Relaxed structures: amorphous SiO2/HfO2 with an oxide layer of 50% Li and 50% Pr

Each slab has the added oxide between SiO2 below and HfO2 above. Learned potentials melted, quenched and relaxed it. DFT then relaxed only its middle, for up to 12 steps.

A slab (Hf24Li4O104Pr4Si24), relaxed in r2SCAN:
160
Lattice="10.5 0 0 0 10.5 0 0 0 28" pbc="T T F"
O 0.461 9.756 5.04
O 0.655 1.933 5.145
O 9.621 7.134 5.235
O 3.019 0.403 5.472
O 9.746 4.379 5.539
Si 1.363 0.512 5.649
Si 9.87 8.713 5.733
O 8.379 9.39 5.723
Si 10.28 2.947 6.13
Si 9.252 5.818 6.183
O 5.738 10.232 6.152
Si 4.124 10.233 6.53
O 7.651 5.815 6.588
O 3.642 8.702 6.59
O 8.962 2.128 6.668
O 4.944 6.432 6.666
Si 7.14 9.61 6.78
O 2.16 6.698 7.129
O 0.056 8.493 7.186
O 1.25 0.537 7.265
Si 3.674 7.267 7.301
O 0.745 3.134 7.445
Si 6.43 6.566 7.38
O 6.796 8.162 7.444
O 10.139 5.967 7.539
Si 0.728 7.141 7.781
O 7.773 0.113 7.893
O 4.055 0.388 8.023
Si 8.644 1.46 8.12
Si 0.999 1.764 8.302
O 10.051 1.218 8.941
O 7.626 2.432 8.931
O 6.143 5.999 8.902
O 3.961 7.389 8.896
O 1.141 7.667 9.227
O 2.256 1.924 9.255
Li 10.253 9.623 9.349
Si 3.717 1.144 9.41
O 4.894 2.261 9.482
Si 4.993 6.575 9.937
Si 6.424 2.306 10.049
O 3.561 0.14 10.633
O 0.161 5.853 10.732
Si 0.565 7.422 10.722
O 6.678 0.887 10.778
O 4.501 5.294 10.773
O 9.964 8.567 10.881
O 6.471 3.554 11.046
Li 3.433 8.761 10.983
O 5.274 7.704 11.083
O 1.859 7.588 11.732
Si 5.425 4.484 11.906
O 0.659 0.892 12.021
O 10.238 3.511 11.989
Si 10.285 5.112 12.135
Si 6.628 0.516 12.373
O 6.713 9.361 12.365
O 8.91 5.805 12.529
O 6.375 5.593 12.633
Si 5.481 8.318 12.631
Si 0.491 2.304 12.784
Pr 3.099 0.746 12.903
O 4.504 3.707 12.932
O 4.036 9.002 12.931
Pr 9.524 9.84 12.869
O 7.923 1.029 13.118
O 5.348 1.094 13.146
O 1.971 2.82 13.142
O 0.955 5.598 13.208
Si 1.559 7.156 13.337
Si 7.726 5.327 13.552
O 7.849 3.786 13.859
O 0.55 8.244 13.87
O 5.739 7.629 14.079
O 10.267 1.857 14.204
O 2.854 6.892 14.26
Pr 2.948 4.384 14.633
O 8.682 9.211 14.82
Pr 6.441 2.486 14.878
O 7.951 6.198 14.9
O 2.592 10.122 14.998
Hf 3.92 8.536 15.209
O 5.029 4.257 15.514
Hf 7.285 8.154 15.545
O 5.537 9.645 15.537
Li 10.285 8.472 15.58
Si 0.157 2.442 15.677
O 1.78 2.468 15.865
O 9.904 3.81 15.98
O 4.235 7.081 16.693
O 9.264 7.45 16.781
Hf 2.055 0.343 16.858
O 10.391 1.283 16.853
O 3.903 1.454 17.016
O 6.866 1.506 17.011
O 7.18 4.188 17.025
Hf 8.869 5.367 16.997
O 6.888 6.72 17.11
Hf 5.39 5.26 17.196
O 7.283 9.378 17.244
O 3.178 4.688 17.303
O 0.512 5.738 17.346
O 3.564 9.445 17.335
O 0.956 9.153 17.373
Hf 5.508 10.475 17.493
Li 8.843 10.441 17.71
Si 1.826 5.175 18.078
Hf 10.45 7.777 18.418
Hf 7.185 2.727 18.549
O 9.068 3.777 18.526
Hf 3.623 2.642 18.602
O 5.311 3.74 18.622
Hf 3.912 7.817 18.606
Hf 10.461 2.405 18.685
Hf 7.366 7.948 18.701
O 1.895 1.216 18.865
O 1.612 3.791 18.913
O 5.498 8.986 18.943
O 8.805 6.355 19.028
O 2.099 6.543 19.005
O 9.056 8.988 19.036
O 5.327 1.262 19.132
O 8.816 1.299 19.106
O 5.245 6.386 19.079
O 0.121 2.356 20.729
O 3.618 2.357 20.727
O 7.119 2.358 20.727
O 0.123 7.609 20.723
O 3.621 7.607 20.725
O 7.123 7.609 20.724
O 0.117 5.08 20.924
O 3.621 5.081 20.922
O 7.118 5.08 20.922
O 0.12 10.329 20.923
O 3.62 10.33 20.92
O 7.122 10.332 20.921
Hf 1.87 0.944 21.211
Hf 5.371 0.945 21.209
Hf 8.872 0.946 21.212
Hf 1.869 6.194 21.207
Hf 5.37 6.196 21.208
Hf 8.868 6.194 21.209
Hf 0.119 3.608 22.313
Hf 3.619 3.608 22.311
Hf 7.117 3.608 22.311
Hf 0.12 8.856 22.31
Hf 3.62 8.858 22.309
Hf 7.121 8.859 22.309
O 1.87 2.312 22.684
O 5.369 2.312 22.681
O 8.871 2.313 22.684
O 1.869 4.754 22.734
O 5.369 4.754 22.736
O 8.866 4.754 22.737
O 1.869 7.563 22.678
O 5.372 7.564 22.679
O 8.87 7.563 22.68
O 1.871 10.004 22.737
O 5.369 10.004 22.733
O 8.869 10.005 22.738

A slab (Hf24Li4O104Pr4Si24), relaxed in r2SCAN:
160
Lattice="10.5 0 0 0 10.5 0 0 0 29" pbc="T T F"
O 3.448 8.718 5.416
O 6.03 9.548 5.546
O 0.634 7.739 5.571
O 8.596 8.468 5.904
O 4.009 0.845 6.013
Si 2.166 7.961 6.142
Si 4.506 9.771 6.127
O 7.993 0.663 6.178
O 9.42 3.087 6.296
Si 7.485 9.611 6.319
O 9.349 5.873 6.388
O 2.666 6.396 6.368
O 3.148 3.468 6.48
Si 9.773 7.464 6.46
O 10.472 0.589 6.562
Si 9.185 1.55 6.856
Si 3.411 1.947 7.075
Si 9.834 4.478 7.101
Si 2.521 4.906 7.076
O 0.948 4.583 7.25
O 1.863 9.152 7.256
Si 1.078 0.036 7.618
O 2.069 1.305 7.733
O 4.611 9.432 7.725
O 7.209 9.273 7.882
O 10.144 7.732 8.037
O 4.399 2.02 8.373
O 3.348 5.159 8.434
O 8.902 1.745 8.456
O 9.188 4.302 8.59
Si 5.838 8.989 8.68
O 0.243 10.16 8.958
O 5.655 7.423 9.068
Si 8.451 3.031 9.293
O 6.863 3.308 9.269
Si 10.32 8.657 9.414
Si 3.848 1.772 9.939
Li 9.362 5.77 9.898
Si 3.383 5.58 9.998
O 7.64 5.893 10.093
O 6.037 9.745 10.092
Si 6.297 6.616 10.314
O 0.835 7.749 10.287
O 2.442 2.435 10.372
O 5.078 5.239 10.358
O 9.077 8.919 10.418
O 3.695 0.283 10.514
Si 5.981 3.765 10.548
O 3.276 7.093 10.527
O 9.086 2.879 10.722
O 2.17 4.815 10.709
O 4.929 2.602 10.818
Si 2.006 7.657 11.465
Si 2.116 3.427 11.646
O 6.173 7.573 11.599
Si 6.159 9.203 11.634
O 6.831 3.98 11.826
O 9.818 0.584 11.899
Si 9.096 9.602 11.94
Si 9.743 2.192 12.028
O 2.367 9.139 11.99
Si 3.467 10.341 12.107
O 0.656 2.943 12.174
O 7.512 9.812 12.276
O 4.916 9.685 12.521
O 1.586 6.72 12.665
Li 10.206 6.701 12.838
O 3.034 3.804 12.887
O 9.84 8.706 13.012
O 8.727 5.229 13.143
O 3.068 0.938 13.17
O 8.685 2.571 13.197
Si 7.736 3.972 13.162
Li 2.666 5.51 13.666
O 6.648 3.599 14.301
O 6.262 6.479 14.5
Pr 4.236 2.604 14.644
Pr 0.485 9.533 15.05
Pr 8.356 6.15 15.294
Li 5.339 9.415 15.547
O 5.374 0.858 15.638
Pr 7.765 2.033 15.635
O 4.316 4.87 15.579
Si 5.206 6.252 15.654
O 9.668 0.657 15.764
O 4.415 7.659 15.847
O 9.918 7.776 15.805
O 9.11 4.085 15.898
O 3.537 2.551 17.03
O 5.969 6.002 17.186
O 6.023 2.663 17.521
O 0.711 9.552 17.501
O 3.396 9.649 17.472
O 0.593 2.519 17.61
O 0.616 5.949 17.639
O 8.606 6.109 17.613
O 5.906 9.496 17.565
Hf 4.668 0.828 17.689
O 8.62 2.367 17.709
O 8.665 9.487 17.675
Hf 9.785 4.236 17.807
Hf 4.498 4.266 17.78
O 3.501 6.079 17.818
Hf 9.811 0.705 17.931
Hf 9.822 7.769 17.936
Hf 4.436 7.929 17.928
Hf 1.869 2.538 19.118
Hf 1.94 6.019 19.122
Hf 7.169 6.033 19.096
Hf 7.226 9.499 19.124
Hf 2.002 9.643 19.084
O 3.103 0.928 19.151
Hf 7.205 2.511 19.174
O 3.066 4.143 19.2
O 8.299 4.287 19.278
O 8.321 0.729 19.44
O 8.302 7.743 19.421
O 3.014 7.913 19.368
O 5.772 0.83 19.472
O 5.743 4.385 19.482
O 5.768 7.692 19.504
O 0.567 0.742 19.576
O 0.553 4.266 19.596
O 0.554 7.808 19.551
O 1.662 2.545 21.23
O 6.912 2.535 21.231
O 1.665 6.033 21.225
O 6.914 6.037 21.228
O 1.664 9.536 21.229
O 6.915 9.531 21.23
O 4.387 2.534 21.424
O 9.635 2.539 21.421
O 4.389 6.034 21.421
O 9.638 6.037 21.418
O 4.388 9.534 21.421
O 9.64 9.54 21.424
Hf 0.253 0.79 21.714
Hf 5.503 0.784 21.715
Hf 0.255 4.288 21.711
Hf 5.504 4.286 21.714
Hf 0.256 7.786 21.709
Hf 5.507 7.784 21.714
Hf 2.918 2.536 22.812
Hf 8.169 2.537 22.814
Hf 2.919 6.034 22.81
Hf 8.172 6.035 22.811
Hf 2.92 9.533 22.812
Hf 8.17 9.534 22.813
O 1.626 0.792 23.183
O 4.066 0.783 23.237
O 6.875 0.785 23.184
O 9.316 0.787 23.239
O 1.627 4.292 23.187
O 4.069 4.285 23.238
O 6.878 4.289 23.184
O 9.319 4.287 23.237
O 1.628 7.785 23.181
O 4.069 7.784 23.238
O 6.879 7.786 23.188
O 9.32 7.785 23.234

A slab (Hf24Li4O104Pr4Si24), relaxed in r2SCAN:
160
Lattice="10.5 0 0 0 10.5 0 0 0 28" pbc="T T F"
O 0.962 0.732 5.141
O 6.463 9.793 5.088
O 8.982 10.395 5.149
O 8.366 7.775 5.326
O 3.79 0.089 5.369
O 9.45 2.54 5.389
O 7.145 3.904 5.469
Si 9.97 1.032 5.749
O 9.337 5.275 5.699
Si 7.912 9.303 5.667
O 4.889 5.607 5.772
O 4.597 8.189 5.816
Si 5.062 9.721 5.926
Si 2.286 0.317 6.005
O 4.737 3.018 6.012
Si 8.681 3.822 6.037
Si 5.747 4.28 6.203
Si 9.066 6.73 6.38
Si 4.341 6.861 6.677
O 0.046 7.358 6.711
O 1.889 9.407 6.717
O 2.49 1.681 6.879
O 2.732 6.909 7.022
Si 3.699 2.698 7.201
Si 1.471 7.931 7.274
O 7.829 9.237 7.3
O 9.979 0.842 7.365
O 5.452 10.163 7.465
O 8.011 6.479 7.64
O 8.748 3.639 7.656
O 3.157 4.156 7.742
O 6.177 4.528 7.754
O 5.326 6.929 7.986
O 4.516 2.015 8.42
O 0.675 4.201 8.38
Si 6.609 5.971 8.361
Si 6.807 9.943 8.355
O 7.604 0.82 8.75
Si 9.238 0.826 8.793
O 1.15 8.157 8.844
Si 9.73 3.658 8.931
Si 2.196 4.24 9.02
O 9.682 9.962 9.501
O 9.732 2.166 9.568
O 6.602 9 9.655
O 2.481 5.624 9.821
O 3.326 0.354 9.943
Si 3.832 1.899 9.914
O 2.501 2.922 9.912
O 6.839 5.78 9.941
Si 0.263 8.88 9.982
O 9.231 4.648 10.145
O 3.315 8.214 10.592
O 9.925 7.645 10.65
Li 0.313 5.915 10.788
Si 7.847 5.04 11.003
Si 2.886 6.695 11.032
O 1.21 9.647 11.019
Si 2.847 9.743 11.038
O 4.797 2.473 11.057
Si 6.616 9.188 11.284
O 6.212 0.188 11.56
Li 4.923 4.317 11.555
O 7.093 3.824 11.714
O 4.217 6.102 11.815
O 1.58 6.686 11.928
O 8.105 8.958 11.914
O 8.344 6.194 12.036
Si 9.06 7.655 12.051
O 5.759 8.103 12.083
Hf 6.403 1.928 12.404
O 3.324 10.285 12.431
Si 4.86 7.12 12.988
O 9.886 7.936 13.373
O 7.833 1.284 13.736
O 3.744 7.923 13.828
O 5.197 2.004 13.919
O 2.828 5.04 14.064
O 5.722 6.257 14.068
Pr 1.429 6.936 14.241
O 10.444 5.146 14.392
Pr 3.406 0.189 14.562
Pr 9.186 9.792 14.687
O 7.773 4.427 15.009
O 1.317 9.694 14.987
O 2.311 2.301 15.346
Si 9.325 4.796 15.411
Li 4.203 7.159 15.402
O 7.313 8.173 15.368
Pr 6.794 2.116 15.628
Hf 3.176 4.247 15.703
Hf 6.851 6.233 15.727
O 5.143 4.004 16.316
O 10.131 8.303 16.32
O 9.789 3.551 16.432
O 2.994 6.203 16.436
O 5.157 0.377 16.517
O 8.922 6.037 16.463
O 7.75 0.103 16.6
O 10.223 0.636 16.623
Hf 1.019 2.291 16.839
O 5.418 7.231 16.816
O 3.243 9.128 16.864
Hf 6.386 9.059 16.983
Hf 1.183 9.464 17.004
O 2.049 3.839 17.441
O 2.083 0.785 17.773
O 7.169 5.064 17.953
Hf 3.466 7.363 18.021
Hf 9.56 7.49 18.046
O 7.579 2.404 18.056
O 1.493 7.723 18.11
Hf 3.993 0.394 18.172
Hf 8.901 0.619 18.192
Hf 5.534 4.026 18.249
O 7.781 8.436 18.153
Hf 8.871 4.029 18.267
O 10.127 2.271 18.729
O 4.934 9.176 18.739
O 10.145 9.457 18.719
O 4.805 2.173 18.757
O 4.507 5.617 18.799
O 10.055 5.623 18.811
Li 2.192 4.304 19.142
O 3.552 0.457 20.42
O 8.805 0.463 20.406
O 3.553 3.946 20.427
O 8.806 3.958 20.406
O 3.555 7.445 20.419
O 8.808 7.456 20.403
O 0.83 0.459 20.616
O 6.076 0.459 20.604
O 0.831 3.957 20.619
O 6.078 3.957 20.609
O 0.834 7.459 20.61
O 6.079 7.455 20.6
Hf 4.958 2.207 20.906
Hf 10.215 2.209 20.898
Hf 4.961 5.705 20.905
Hf 10.216 5.709 20.894
Hf 4.962 9.205 20.897
Hf 10.217 9.209 20.895
Hf 2.298 0.455 22.007
Hf 7.546 0.459 21.989
Hf 2.296 3.954 22.011
Hf 7.55 3.959 21.991
Hf 2.298 7.454 22.005
Hf 7.549 7.458 21.986
O 1.146 2.206 22.435
O 3.589 2.199 22.384
O 6.398 2.208 22.425
O 8.837 2.212 22.363
O 1.145 5.709 22.431
O 3.588 5.703 22.379
O 6.398 5.712 22.425
O 8.838 5.712 22.358
O 1.147 9.206 22.432
O 3.59 9.2 22.368
O 6.398 9.209 22.419
O 8.837 9.209 22.356

A slab (Hf24Li4O104Pr4Si24), relaxed in r2SCAN:
160
Lattice="10.5 0 0 0 10.5 0 0 0 29" pbc="T T F"
O 3.967 4.629 5.4
O 3.258 1.998 5.635
O 1.226 3.705 5.691
O 4.621 7.228 5.733
Si 2.859 3.557 5.995
O 6.643 5.344 6.063
Si 5.016 5.669 6.147
O 9.304 4.615 6.443
O 6.356 9.007 6.397
O 9.648 1.973 6.464
O 8.404 7.239 6.501
O 3.869 9.921 6.452
O 8.76 9.915 6.625
Si 10.417 3.417 6.674
Si 4.815 8.59 6.667
Si 8.084 5.656 6.828
Si 3.644 0.997 6.882
Si 7.81 8.662 7.029
Si 8.967 0.831 7.412
O 5.014 1.647 7.471
O 2.965 3.715 7.606
O 4.716 5.544 7.725
O 2.458 1.23 8.024
O 7.546 1.38 7.971
O 0.539 3.223 8.193
O 4.599 8.04 8.196
O 2.336 6.853 8.38
O 8.011 5.58 8.456
Si 6.07 1.26 8.618
Si 2.073 2.758 8.559
Si 3.93 6.607 8.623
O 9.85 0.458 8.707
O 7.625 8.585 8.663
O 5.637 10.237 8.986
O 10.43 6.488 9.18
O 0.984 8.976 9.272
Si 1.244 7.389 9.468
Si 9.037 5.789 9.693
Si 6.864 9.478 9.801
O 6.059 2.233 9.924
Si 0.113 10.172 9.877
O 2.52 2.98 10.063
O 4.122 6.163 10.207
O 7.721 0.317 10.319
O 9.331 4.294 10.278
O 0.944 0.818 10.669
O 8.196 6.555 10.842
Li 5.429 4.417 10.874
O 1.832 7.176 10.959
O 9.762 9.402 11.024
Si 6.957 1.525 11.1
O 6.434 8.83 11.225
Si 2.971 3.301 11.596
Si 3.095 6.31 11.559
O 7.825 2.675 11.809
Si 9.114 3.715 11.768
O 2.494 4.809 11.845
O 4.501 3.049 11.911
Si 0.786 1.509 12.126
O 6.125 0.732 12.245
O 10.36 2.814 12.152
O 6.288 5.147 12.329
Si 7.619 6.045 12.309
Li 3.918 1.086 12.52
O 2.238 2.116 12.506
Si 9.741 9.499 12.64
Si 6.663 9.637 12.661
O 8.827 4.945 12.773
O 3.659 6.916 12.899
O 8.218 9.924 13.026
O 0.084 0.397 13.092
O 7.493 7.266 13.318
O 3.186 9.909 13.326
O 10.352 8.256 13.397
O 5.719 9.371 13.909
Pr 5.944 3.213 14
Li 5.643 6.188 14.133
Pr 2.099 8.007 14.408
Si 4.347 10.175 14.398
O 4.524 1.281 14.52
O 0.76 6.023 15.009
Pr 9.022 7.041 15.124
Li 2.67 2.044 15.191
O 7.859 2.616 15.186
O 0.839 2.779 15.182
O 4.497 4.473 15.241
O 7.166 5.311 15.375
Pr 9.661 1.073 15.478
O 3.933 9.371 15.746
O 0.788 9.529 15.71
O 8.268 9.427 15.804
Hf 0.732 4.466 16.2
Hf 7.836 4.035 16.69
O 9.486 5.301 16.847
O 2.994 2.423 17.065
Hf 4.16 4.074 17.095
O 9.511 2.736 17.232
O 2.357 5.04 17.225
O 2.478 7.761 17.304
O 6.044 3.165 17.352
O 9.543 7.825 17.439
O 6.046 8.323 17.563
Hf 0.796 9.041 17.593
Hf 4.086 9.174 17.75
Hf 7.942 9.256 17.672
O 9.884 10.474 17.956
O 2.283 10.228 18.273
O 7.518 0.565 18.378
O 4.679 0.425 18.494
O 7.557 5.52 18.489
O 4.487 5.6 18.47
Hf 2.709 1.589 18.835
Hf 9.455 1.703 18.897
Hf 6.065 1.857 18.907
Hf 2.392 6.407 18.852
Hf 9.467 6.38 18.866
Hf 6.059 6.783 18.941
O 0.656 5.39 19.041
O 0.861 2.333 19.333
O 4.263 2.844 19.41
O 0.83 7.893 19.386
O 4.21 7.963 19.408
O 7.861 7.95 19.42
O 7.83 2.829 19.458
O 2.556 1.507 21.04
O 6.053 1.509 21.039
O 9.551 1.506 21.036
O 2.555 6.757 21.039
O 6.049 6.758 21.041
O 9.554 6.756 21.036
O 2.557 4.034 21.232
O 6.05 4.035 21.233
O 9.555 4.032 21.231
O 2.556 9.284 21.232
O 6.052 9.285 21.23
O 9.554 9.284 21.231
Hf 0.806 2.918 21.519
Hf 4.303 2.917 21.523
Hf 7.803 2.918 21.52
Hf 0.804 8.169 21.517
Hf 4.304 8.167 21.521
Hf 7.803 8.169 21.52
Hf 2.556 0.253 22.623
Hf 6.054 0.254 22.623
Hf 9.555 0.256 22.62
Hf 2.556 5.503 22.622
Hf 6.053 5.503 22.624
Hf 9.555 5.504 22.619
O 0.8 1.549 22.993
O 4.308 1.548 22.999
O 7.806 1.548 22.995
O 0.807 4.356 23.046
O 7.803 4.354 23.046
O 0.801 6.798 22.989
O 4.304 6.796 22.997
O 7.806 6.795 22.99
O 0.806 9.608 23.044
O 4.305 9.605 23.05
O 7.803 9.606 23.046
O 4.302 4.353 23.054

A slab (Hf24Li4O104Pr4Si24), relaxed in r2SCAN:
160
Lattice="10.5 0 0 0 10.5 0 0 0 29" pbc="T T F"
O 2.502 4.258 5.316
O 5.231 5.897 5.538
O 10.445 3.09 5.734
Si 3.899 4.96 5.965
O 7.493 2.953 6.16
O 7.966 6.501 6.195
Si 1.437 3.488 6.329
O 4.702 3.563 6.293
Si 9.06 3.06 6.675
Si 6.396 6.218 6.682
O 0.376 6.528 6.708
O 3.147 6.063 6.938
O 2.119 2.193 6.993
Si 6.14 3.351 7.042
Si 9.309 6.097 7.078
O 9.16 4.525 7.319
O 5.918 7.503 7.538
O 6.425 4.864 7.619
Si 1.668 5.991 7.628
O 9.197 1.808 7.708
O 1.319 4.409 7.689
O 5.834 2.175 8.112
O 5.696 10.062 8.276
O 3.481 0.656 8.358
Si 2.323 1.757 8.546
O 9.209 6.753 8.526
Si 6.169 8.598 8.697
Si 5.029 0.92 8.776
O 7.749 8.847 8.889
O 0.892 1.212 9.067
O 1.892 6.64 9.108
Si 9.854 1.72 9.191
O 2.982 2.796 9.634
Si 8.826 7.867 9.625
O 9.808 3.195 9.782
O 5.36 8.104 9.981
O 10.089 8.807 10.075
O 9.123 0.717 10.233
O 5.054 1.285 10.357
O 5.409 3.791 10.382
Si 4.226 2.706 10.697
Si 1.639 6.22 10.685
O 0.214 5.383 10.772
O 3.048 5.307 10.941
Si 9.59 4.231 10.983
O 8.001 4.617 11.005
O 8.173 7.355 11.053
Si 9.79 10.03 11.107
Si 6.568 4.022 11.55
Si 4.983 8.617 11.452
O 4.014 9.822 11.701
O 1.621 7.35 11.792
O 0.606 0.083 11.91
Li 2.251 9.106 11.889
Si 4.128 5.704 12.074
O 4.396 7.314 12.18
O 3.857 2.583 12.258
O 5.709 5.244 12.303
O 6.381 8.939 12.274
O 8.82 9.516 12.293
O 6.775 2.721 12.435
O 9.903 3.472 12.374
Si 7.867 8.194 12.443
Pr 5.506 0.864 12.991
Si 0.851 0.49 13.475
O 3.474 5.51 13.514
O 1.174 2.075 13.734
Li 1.863 6.562 13.677
Si 0.082 3.382 13.817
O 2.134 10.094 13.828
O 7.857 7.46 13.872
O 0.922 4.61 14.321
O 10.014 0.248 14.387
Pr 3.254 3.485 14.549
Pr 5.167 7.062 14.548
O 4.698 9.509 14.678
O 9.405 2.811 14.832
O 2.858 7.754 14.911
O 4.82 1.775 15.024
Si 3.098 9.336 14.966
O 7.465 0.94 15.195
Si 9.042 1.265 15.233
O 4.898 4.937 15.6
O 2.585 10.094 16.32
Pr 8.862 6.974 16.436
Hf 5.895 1.178 16.556
Li 1.221 1.625 16.724
O 2.358 3.289 16.705
O 6.46 6.824 16.68
O 9.575 1.172 16.779
Hf 5.571 4.941 17.352
O 7.875 9.018 17.419
O 5.157 2.824 17.542
O 0.216 5.78 17.506
O 10.481 8.371 17.525
O 5.074 10.167 17.555
O 7.564 4.415 17.786
O 3.974 7.898 17.923
Hf 1.625 4.51 18.032
Hf 6.059 8.409 18.116
O 7.316 1.399 18.154
O 0.348 2.914 18.247
Hf 3.025 9.818 18.217
Hf 9.482 10.012 18.21
Hf 8.77 2.719 18.256
O 1.04 0.103 18.35
O 3.802 4.902 18.471
O 8.825 6.621 19.027
O 5.817 6.364 19.126
O 3.171 1.115 19.18
Hf 0.234 7.319 19.217
Hf 4.163 2.905 19.298
O 9.479 1.176 19.538
O 1.863 6.081 19.509
Hf 1.021 1.635 19.616
Hf 3.706 6.844 19.575
Hf 7.543 5.358 19.704
O 2.34 8.597 19.81
O 2.225 3.405 19.889
O 8.96 3.859 19.939
O 9.567 8.951 19.916
O 5.856 3.765 19.981
O 5.758 8.902 19.955
Li 7.556 0.902 20.168
O 0.531 2.247 21.555
O 4.028 2.247 21.555
O 7.53 2.25 21.554
O 0.532 7.498 21.557
O 4.029 7.498 21.558
O 7.533 7.499 21.557
O 7.536 4.776 21.749
O 7.535 10.024 21.748
O 0.536 4.775 21.752
O 4.035 4.774 21.751
O 0.535 10.023 21.751
O 4.034 10.023 21.751
Hf 2.285 3.659 22.041
Hf 5.785 3.66 22.039
Hf 9.285 3.661 22.039
Hf 2.284 8.91 22.043
Hf 5.784 8.911 22.04
Hf 9.284 8.911 22.041
Hf 0.535 0.996 23.139
Hf 4.035 0.996 23.14
Hf 7.535 0.997 23.138
Hf 0.537 6.246 23.142
Hf 4.037 6.244 23.142
Hf 7.536 6.245 23.141
O 2.281 2.289 23.514
O 5.782 2.29 23.51
O 9.282 2.29 23.511
O 2.282 7.539 23.517
O 5.782 7.54 23.513
O 9.284 7.54 23.515
O 2.288 5.097 23.566
O 5.787 5.099 23.565
O 9.286 5.099 23.565
O 2.285 10.348 23.565
O 5.786 10.349 23.564
O 9.285 10.349 23.565

A slab (Hf24Li4O104Pr4Si24), relaxed in r2SCAN:
160
Lattice="10.5 0 0 0 10.5 0 0 0 28" pbc="T T F"
O 4.016 4.548 5.211
O 1.372 5.433 5.33
O 9.2 5.596 5.283
O 5.059 8.904 5.292
O 6.581 5.103 5.417
O 3.246 7.139 5.391
O 7.426 7.683 5.456
O 7.062 10.428 5.529
O 5.934 2.507 5.575
O 8.515 2.015 5.678
O 2.529 9.743 5.669
Si 2.9 5.617 5.798
O 0.161 3.307 5.851
Si 5.436 4.038 5.882
Si 7.759 6.128 5.865
O 0.315 0.647 5.981
Si 0.003 4.905 6.004
Si 3.629 8.592 5.962
Si 6.535 8.962 5.958
Si 7.073 1.446 6.109
Si 9.963 1.967 6.381
Si 1.467 10.311 6.754
O 2.956 5.472 7.424
O 5.168 4.098 7.498
O 7.894 6.068 7.476
O 0.84 8.974 7.472
O 10.377 5.223 7.603
O 3.792 8.636 7.598
O 6.391 8.9 7.597
O 7.075 1.338 7.727
O 2.117 0.875 7.828
O 9.82 1.981 8.001
O 5.305 6.587 7.957
Si 4.356 5.309 8.222
O 4.625 1.343 8.306
Si 5.158 8.145 8.34
Si 9.157 5.873 8.456
Si 3.128 1.512 8.865
Si 6.092 1.761 8.925
O 2.702 3.088 8.893
O 9.622 7.365 8.913
Si 0.182 8.663 8.953
O 9.882 10.081 9.242
O 6.529 3.295 9.321
Li 0.25 3.827 9.289
Si 10.012 1.172 9.415
O 8.806 4.749 9.622
O 4.011 5.039 9.794
O 5.048 8.574 9.864
O 0.754 1.898 10.171
Si 2.701 4.114 10.178
O 1.134 8.381 10.172
O 3.028 0.813 10.316
O 6.395 1.018 10.347
O 8.816 1.671 10.32
Si 7.394 4.178 10.349
O 1.386 4.994 10.353
O 6.655 5.511 10.788
Li 6.811 9.719 11.246
Si 1.981 1.597 11.305
Si 7.606 1.565 11.364
O 2.805 3.081 11.466
Si 4.769 8.55 11.508
O 7.507 3.2 11.693
Pr 1.323 6.93 11.858
O 3.518 7.632 11.89
O 6.219 7.783 11.913
Si 6.281 6.191 12.236
O 5.019 9.954 12.193
O 7.756 0.453 12.478
O 1.388 0.884 12.552
Li 4.235 3.919 12.846
O 4.937 5.64 12.866
O 7.471 5.836 13.258
O 2.596 5.02 13.735
Li 8.054 3.882 13.768
O 1.812 7.678 13.937
Hf 3.627 6.855 14.091
Pr 6.284 10.121 14.308
Pr 10.372 1.05 14.374
O 4.186 3.043 14.509
O 8.563 2.292 14.596
O 4.961 8.258 14.592
Si 2.737 3.747 14.736
O 1.414 2.832 14.791
O 8.127 7.816 14.755
Si 7.623 6.266 14.891
O 8.418 4.946 15.298
O 5.97 1.12 15.998
O 6.431 6.429 16.047
O 3.432 6.712 16.102
O 9.949 9.67 16.239
O 2.937 4.197 16.346
Pr 1.404 8.143 16.334
O 10.284 1.688 16.539
Hf 8.567 3.102 16.499
O 9.993 6.932 16.483
O 3.385 9.412 16.542
O 3.019 1.621 16.624
Hf 4.834 2.662 16.637
O 6.582 3.716 16.646
O 6.676 9.219 16.556
O 10.32 4.16 16.736
Hf 4.926 8.096 16.785
Hf 8.511 8.22 16.809
Hf 1.386 2.822 17.066
O 8.203 1.448 17.823
Hf 6.565 0.282 17.986
Hf 6.604 5.318 17.975
Hf 3.161 5.52 18.018
Hf 10.089 5.627 18.047
Hf 3.121 0.22 18.077
Hf 10.118 0.296 18.056
O 1.478 6.6 18.084
O 8.171 6.709 18.147
O 4.929 6.639 18.202
O 4.92 1.421 18.299
O 4.767 4.096 18.369
O 8.39 4.205 18.441
O 1.306 9.447 18.392
O 1.337 1.412 18.495
O 4.931 9.358 18.5
O 8.465 9.454 18.487
O 1.561 4.147 18.57
O 6.64 0.052 20.15
O 3.138 5.3 20.14
O 6.64 5.302 20.14
O 10.138 5.3 20.139
O 3.137 0.053 20.152
O 10.136 0.052 20.155
O 3.138 2.772 20.339
O 6.636 2.773 20.34
O 10.137 2.773 20.341
O 3.138 8.026 20.344
O 6.637 8.025 20.343
O 10.138 8.025 20.345
Hf 1.388 3.887 20.621
Hf 4.887 3.886 20.623
Hf 8.386 3.887 20.622
Hf 1.388 9.14 20.637
Hf 4.888 9.138 20.634
Hf 8.388 9.139 20.635
Hf 3.137 1.303 21.734
Hf 6.637 1.301 21.733
Hf 10.136 1.305 21.735
Hf 3.137 6.548 21.726
Hf 6.637 6.548 21.726
Hf 10.137 6.547 21.726
O 1.389 0.007 22.111
O 4.892 0.004 22.108
O 8.385 0.006 22.111
O 1.387 5.252 22.096
O 4.889 5.252 22.097
O 8.39 5.253 22.096
O 1.388 2.448 22.151
O 4.886 2.446 22.154
O 8.385 2.448 22.152
O 1.388 7.692 22.155
O 4.886 7.692 22.156
O 8.385 7.693 22.155
